Relaxed structures from a DFT study of the Σ3 (11-1)/(-1-15)[1-10] asymmetric tilt grain boundary in CsCl-type NiAl

They can include metastable forms and reference structures, such as a clean host or a free molecule. Learned potentials proposed many of the starting structures, and made any amorphous part.

One form of the boundary (47 Al and 47 Ni atoms), relaxed in r2SCAN:
94
Lattice="4.05 0 0 -2.025 10.5221 -0.0044 0 3.1051 26.2406" pbc="T T T"
Al 2.025 0 0
Al 0 3.493 -0.001
Al 2.025 7.018 0.003
Ni 0 1.16 0.807
Ni 2.025 4.679 0.813
Ni 0 8.184 0.841
Al 2.025 2.331 1.633
Al 0 5.848 1.666
Al 2.025 9.358 1.667
Ni 0 3.505 2.464
Ni 2.025 7.02 2.459
Ni 0 10.518 2.519
Al 0 1.168 3.281
Al 2.025 4.669 3.281
Al 0 8.198 3.351
Ni 2.025 2.29 4.101
Ni 2.025 9.422 4.112
Ni 0 5.841 4.178
Al 0 3.509 4.938
Al 2.025 7.064 4.868
Al 0 10.404 5.166
Ni 0 1.255 5.703
Ni 2.025 4.71 5.679
Ni 0 7.934 5.934
Al 2.025 2.377 6.484
Ni 2.025 9.479 6.55
Al 0 5.578 6.73
Al 2.025 7.324 7.459
Ni 0 3.203 7.576
Al 0 9.386 7.884
Ni 2.025 4.968 8.191
Al 2.025 11.334 8.221
Ni 0 6.988 8.737
Al 2.025 2.702 9.071
Ni 2.025 9.026 9.246
Al 0 4.661 9.547
Ni 0 10.899 9.822
Al 2.025 6.61 10.099
Ni 0 2.271 10.323
Al 0 8.569 10.634
Ni 2.025 4.288 10.926
Al 2.025 10.517 11.191
Ni 0 6.238 11.466
Al 2.025 1.935 11.751
Ni 2.025 8.181 12
Al 0 3.878 12.282
Ni 0 10.118 12.574
Al 2.025 5.838 12.849
Ni 2.025 12.069 13.117
Al 0 7.778 13.393
Ni 2.025 3.499 13.668
Al 2.025 9.739 13.96
Ni 0 5.435 14.242
Al 0 11.682 14.491
Ni 2.025 7.379 14.776
Al 0 3.099 15.05
Ni 0 9.328 15.315
Al 2.025 5.047 15.608
Ni 2.025 11.345 15.919
Al 0 7.006 16.142
Ni 2.025 2.717 16.42
Al 2.025 8.955 16.695
Ni 0 4.59 16.995
Al 0 10.914 17.171
Ni 2.025 6.628 17.505
Al 0 2.282 18.021
Ni 0 8.648 18.051
Al 2.025 4.23 18.358
Ni 2.025 10.413 18.666
Al 0 6.292 18.783
Al 2.025 8.038 19.512
Ni 0 4.137 19.692
Al 0 11.239 19.758
Ni 2.025 5.683 20.308
Ni 2.025 12.361 20.539
Ni 0 8.906 20.563
Al 2.025 3.213 21.076
Al 2.025 10.108 21.304
Al 0 6.552 21.374
Ni 0 4.194 22.13
Ni 2.025 7.775 22.064
Ni 0 11.326 22.141
Al 2.025 5.418 22.891
Al 0 8.947 22.961
Al 2.025 12.448 22.961
Ni 2.025 3.098 23.723
Ni 0 6.596 23.783
Ni 2.025 10.111 23.778
Al 0 4.259 24.575
Al 2.025 7.769 24.576
Al 0 11.285 24.609
Ni 2.025 5.432 25.401
Ni 0 8.937 25.429
Ni 2.025 12.456 25.435

One form of the boundary (96 Al and 96 Ni atoms), relaxed in r2SCAN:
192
Lattice="8.0999 0 0.0027 -2.025 10.5221 0.0059 -4.0538 1.5252 26.8046" pbc="T T T"
Ni 1.018 5.292 0.003
Ni -1.012 8.766 0.014
Ni 3.047 8.783 0.014
Al 1.014 2.927 0.807
Al 5.061 2.919 0.832
Al -1.019 6.428 0.841
Al 3.044 6.429 0.841
Al 1.012 9.949 0.818
Al 5.063 9.939 0.808
Ni 1.01 7.615 1.605
Ni 1.005 0.586 1.674
Ni 5.071 0.577 1.676
Ni -1.009 4.091 1.662
Ni 3.034 4.096 1.651
Ni 5.065 7.604 1.67
Al 3.039 1.751 2.458
Al 7.088 1.761 2.461
Al 1.012 5.269 2.47
Al 5.064 5.26 2.476
Al -1.02 8.775 2.505
Al 3.046 8.773 2.504
Ni 1.006 2.893 3.277
Ni 5.071 2.89 3.29
Ni 1.014 9.955 3.261
Ni 5.064 10.008 3.255
Ni -1.015 6.432 3.356
Ni 3.042 6.435 3.356
Al 1.013 7.644 4.026
Al -1.001 4.1 4.143
Al 3.028 4.127 4.132
Al 5.065 7.594 4.137
Al 4.986 0.527 4.249
Al 1.091 0.528 4.25
Ni -1.006 1.759 4.912
Ni 3.035 1.889 4.884
Ni 5.069 5.25 4.901
Ni 1.008 5.354 4.893
Ni -0.997 8.631 5.037
Ni 3.027 8.632 5.032
Al 5.065 9.948 5.614
Al 5.07 2.933 5.686
Al 1.01 2.971 5.666
Ni 1.015 10.104 5.714
Al -1.08 6.254 5.919
Al 3.108 6.255 5.919
Ni 5.061 7.793 6.543
Al 1.015 7.923 6.626
Ni -1.001 3.809 6.732
Ni 3.032 3.815 6.738
Al -0.923 9.918 7.118
Al 2.953 9.911 7.118
Al 3.037 1.416 7.401
Ni 5.065 5.467 7.389
Ni 1.015 5.582 7.371
Al -1.006 1.458 7.468
Ni -0.994 7.586 7.939
Ni 3.021 7.581 7.944
Al 1.019 3.31 8.251
Al 5.061 3.283 8.271
Ni 5.065 9.66 8.308
Ni 1.014 9.599 8.477
Al -1.007 5.257 8.722
Al 3.036 5.252 8.726
Ni 1.021 0.968 8.998
Ni 5.059 0.962 8.998
Al 5.064 7.226 9.179
Al 1.014 7.203 9.282
Ni -1.004 2.884 9.535
Ni 3.034 2.852 9.508
Al -1.031 9.155 9.819
Al 3.061 9.152 9.821
Ni 1.011 4.883 10.103
Ni 5.069 4.893 10.104
Al -3.035 11.089 10.34
Al 1.015 11.109 10.382
Ni -1.029 6.827 10.651
Ni 3.058 6.822 10.651
Al 1.017 2.524 10.933
Al 5.063 2.525 10.932
Ni -3.035 8.75 11.189
Ni 1.014 8.776 11.185
Al -1.009 4.469 11.468
Al 3.039 4.464 11.459
Ni -1.021 10.709 11.735
Ni 3.051 10.712 11.735
Al 1.015 6.437 12.025
Al 5.065 6.433 12.027
Ni -1.011 2.121 12.301
Ni 3.041 2.136 12.315
Al -1.009 8.371 12.58
Al 3.038 8.376 12.583
Ni 1.016 4.093 12.832
Ni 5.064 4.096 12.826
Al -3.037 10.311 13.127
Al 1.017 10.317 13.127
Ni -1.009 6.029 13.404
Ni 3.039 6.035 13.401
Al 1.014 1.747 13.678
Al 5.067 1.753 13.678
Ni -3.034 7.968 13.979
Ni 1.014 7.971 13.973
Al -1.008 3.688 14.222
Al 3.039 3.693 14.225
Ni -1.011 9.928 14.49
Ni 3.041 9.943 14.504
Al -3.035 5.631 14.778
Al 1.015 5.627 14.78
Ni -1.021 1.352 15.07
Ni 3.051 1.355 15.07
Al -1.009 7.6 15.346
Al 3.039 7.595 15.337
Ni 1.016 3.287 15.62
Ni 5.065 3.314 15.616
Al -3.033 9.539 15.873
Al 1.013 9.54 15.872
Ni -1.028 5.242 16.154
Ni 3.059 5.237 16.154
Al 1.015 0.955 16.423
Al 5.065 0.975 16.465
Ni -3.039 7.171 16.701
Ni 1.019 7.181 16.702
Al -1.031 2.912 16.984
Al 3.061 2.909 16.986
Ni -1.004 9.212 17.297
Ni 3.034 9.18 17.27
Al 1.016 4.861 17.523
Al -3.034 4.838 17.626
Ni -3.029 11.102 17.807
Ni 1.009 11.096 17.807
Al -1.006 6.812 18.079
Al 3.037 6.807 18.083
Ni 1.016 2.465 18.328
Ni -3.035 2.404 18.497
Al -3.031 8.781 18.534
Al 1.011 8.754 18.554
Ni -0.991 4.483 18.861
Ni 3.024 4.478 18.866
Al 3.036 10.606 19.337
Ni 1.015 6.482 19.434
Ni -3.035 6.597 19.416
Al -1.007 10.648 19.404
Al 2.953 2.146 19.687
Al -0.923 2.153 19.687
Ni -1.002 8.249 20.067
Ni 3.031 8.255 20.073
Al 1.015 4.141 20.179
Ni -3.031 4.271 20.262
Al -1.078 5.809 20.886
Al 3.11 5.81 20.886
Ni 1.015 1.96 21.091
Al -3.04 9.131 21.119
Al 1.02 9.093 21.139
Al -3.035 2.116 21.191
Ni -0.997 3.432 21.773
Ni 3.028 3.433 21.768
Ni 1.022 6.71 21.912
Ni -3.039 6.814 21.904
Ni -1.005 10.175 21.921
Ni 3.036 10.305 21.893
Al -2.956 11.537 22.556
Al 0.939 11.536 22.555
Al -3.035 4.47 22.668
Al -0.998 7.937 22.673
Al 3.031 7.964 22.662
Al 1.017 4.42 22.779
Ni -1.012 5.629 23.449
Ni 3.045 5.632 23.449
Ni -3.034 2.056 23.55
Ni 1.016 2.109 23.544
Ni -3.041 9.174 23.515
Ni 1.024 9.171 23.528
Al -1.016 3.291 24.301
Al 3.05 3.289 24.3
Al -3.034 6.804 24.329
Al 1.018 6.795 24.335
Al -5.058 10.303 24.344
Al -1.009 10.312 24.347
Ni -3.035 4.46 25.135
Ni -5.061 7.973 25.14
Ni -3.041 11.487 25.129
Ni 1.025 11.478 25.131
Ni 1.02 4.449 25.2
Ni -1.004 7.968 25.154
Al -3.033 2.125 25.997
Al 1.018 2.115 25.987
Al -1.014 5.635 25.964
Al 3.049 5.636 25.964
Al -3.031 9.145 25.973
Al 1.016 9.137 25.998
Ni -1.017 3.281 26.791
Ni 3.042 3.298 26.791
Ni 1.012 6.772 26.802

One form of the boundary (49 Al and 49 Ni atoms), relaxed in r2SCAN:
98
Lattice="4.05 0 0 -2.025 10.5221 -0.0002 -2.025 -3.7955 27.4661" pbc="T T T"
Ni 0 0 0
Ni 0 7.024 0.029
Al 2.025 1.168 0.801
Al 0 4.678 0.814
Al 2.025 8.185 0.861
Ni 0 2.332 1.619
Ni 2.025 5.853 1.671
Ni 0 9.355 1.667
Al 2.025 3.515 2.448
Al 0 -0.002 2.479
Al 0 7.013 2.508
Ni 2.025 1.201 3.242
Ni 0 4.651 3.294
Ni 2.025 8.19 3.376
Al 0 2.324 4.137
Al 0 9.348 4.14
Al 2.025 5.857 4.172
Ni 2.025 3.516 4.925
Ni 0 -0.057 4.962
Ni 0 7.057 4.95
Al 2.025 1.199 5.618
Al 0 4.68 5.692
Al -2.025 8.056 5.948
Ni 0 9.535 6.57
Ni 2.025 5.5 6.754
Al 0 0.793 7.217
Ni 0 7.175 7.428
Al 2.025 3.124 7.493
Ni -2.025 9.105 8.075
Al 0 4.94 8.298
Ni 2.025 0.804 8.439
Al -2.025 6.843 8.792
Ni 0 2.581 9.01
Al 0 8.864 9.263
Ni 2.025 4.482 9.585
Al 0 0.253 9.885
Ni 0 6.512 10.162
Al 2.025 2.193 10.413
Ni -2.025 8.442 10.708
Al 0 4.141 10.973
Ni 2.025 -0.141 11.258
Al -2.025 6.083 11.521
Ni 0 1.812 11.791
Al 0 8.051 12.076
Ni 2.025 3.746 12.349
Al 0 -0.523 12.64
Ni 0 5.701 12.892
Al 2.025 1.412 13.19
Ni -2.025 7.658 13.437
Al 0 3.363 13.733
Ni 2.025 -0.932 14.029
Al -2.025 5.313 14.276
Ni 0 1.025 14.574
Al 0 7.249 14.826
Ni -2.025 2.98 15.117
Al 0 -1.325 15.39
Ni 0 4.914 15.675
Al 2.025 0.643 15.945
Ni -2.025 6.867 16.208
Al 0 2.585 16.493
Ni 2.025 -1.716 16.758
Al -2.025 4.533 17.053
Ni 0 0.214 17.304
Al 0 6.473 17.581
Ni -2.025 2.244 17.881
Al 0 -2.138 18.203
Ni 0 4.145 18.456
Al 2.025 -0.117 18.674
Ni -2.025 5.922 19.027
Al 0 1.786 19.168
Ni 2.025 -2.38 19.391
Ni 0 -0.449 20.038
Al -2.025 3.602 19.973
Al 0 5.933 20.249
Ni -2.025 1.226 20.712
Ni 0 -2.809 20.896
Al 2.025 -1.33 21.518
Al 0 2.046 21.774
Al -2.025 5.527 21.848
Ni 0 -0.331 22.516
Ni -2.025 3.21 22.541
Ni 0 6.783 22.504
Al 0 -2.622 23.326
Al -2.025 0.869 23.294
Al 0 4.402 23.329
Ni -2.025 -1.464 24.09
Ni 0 2.075 24.172
Ni -2.025 5.525 24.224
Al 0 -0.287 24.958
Al -2.025 3.211 25.018
Al 0 6.728 24.987
Ni 0 -2.629 25.799
Ni -2.025 0.873 25.795
Ni 0 4.394 25.847
Al -2.025 -1.459 26.605
Al 0 2.048 26.652
Al -2.025 5.558 26.665
Ni 0 -0.298 27.437

One form of the boundary (44 Al and 44 Ni atoms), relaxed in r2SCAN:
88
Lattice="4.05 0 0 -2.025 10.5221 0.007 -2.025 2.9882 24.9464" pbc="T T T"
Al 0 0 0
Al 2.025 3.508 0.03
Ni 2.025 1.166 0.809
Ni 0 4.679 0.844
Ni 2.025 8.179 0.821
Al 0 2.332 1.639
Al 2.025 5.834 1.642
Al 0 9.359 1.664
Ni 0 7.012 2.427
Ni 2.025 3.488 2.536
Ni -2.025 10.524 2.531
Al 2.025 1.157 3.312
Al 0 4.679 3.305
Al 2.025 8.175 3.284
Ni 0 2.404 4.053
Ni 2.025 5.793 4.121
Ni 0 9.331 4.139
Al 0 6.97 4.868
Al -2.025 10.722 4.97
Al 2.025 3.278 5.109
Ni 0 4.602 5.75
Ni 2.025 8.428 5.681
Al 2.025 6.134 6.498
Ni 0 2.139 6.613
Al 0 8.494 6.995
Ni 2.025 3.948 7.364
Al -2.025 10.283 7.526
Ni 0 6.027 7.849
Al 2.025 1.627 7.924
Ni 2.025 7.916 8.307
Al 0 3.663 8.561
Ni 0 9.905 8.951
Al 2.025 5.592 9.204
Ni 0 1.327 9.381
Al 0 7.549 9.725
Ni 2.025 3.228 9.949
Al -2.025 9.501 10.275
Ni 0 5.197 10.568
Al 0 11.455 10.817
Ni 2.025 7.17 11.085
Al 0 2.854 11.344
Ni 0 9.117 11.65
Al 2.025 4.809 11.913
Ni -2.025 11.05 12.225
Al 0 6.763 12.472
Ni 2.025 2.477 12.719
Al -2.025 8.718 13.031
Ni 0 4.41 13.295
Al 0 10.673 13.6
Ni -2.025 6.357 13.859
Al 0 2.072 14.128
Ni 0 8.33 14.377
Al 2.025 4.026 14.67
Ni -2.025 10.299 14.996
Al 0 5.978 15.219
Ni 0 12.2 15.563
Al -2.025 7.935 15.74
Ni 0 3.621 15.994
Al 0 9.864 16.384
Ni -2.025 5.611 16.638
Al -2.025 11.9 17.02
Ni 0 7.5 17.096
Al 2.025 3.244 17.418
Ni -2.025 9.579 17.581
Al 0 5.033 17.95
Ni 0 11.388 18.332
Al -2.025 7.393 18.446
Ni 0 8.925 19.195
Ni -2.025 5.099 19.264
Al -2.025 10.249 19.836
Al 2.025 2.805 19.975
Al 0 6.557 20.077
Ni 0 4.196 20.805
Ni -2.025 7.734 20.823
Ni 0 11.123 20.891
Al 0 8.848 21.639
Al -2.025 12.37 21.632
Al -2.025 5.352 21.661
Ni 2.025 3.003 22.414
Ni -2.025 10.039 22.408
Ni 0 6.515 22.517
Al 0 4.168 23.281
Al -2.025 7.693 23.303
Al 0 11.195 23.305
Ni -2.025 5.347 24.124
Ni 0 8.848 24.101
Ni -2.025 12.36 24.136
Al -2.025 10.019 24.914
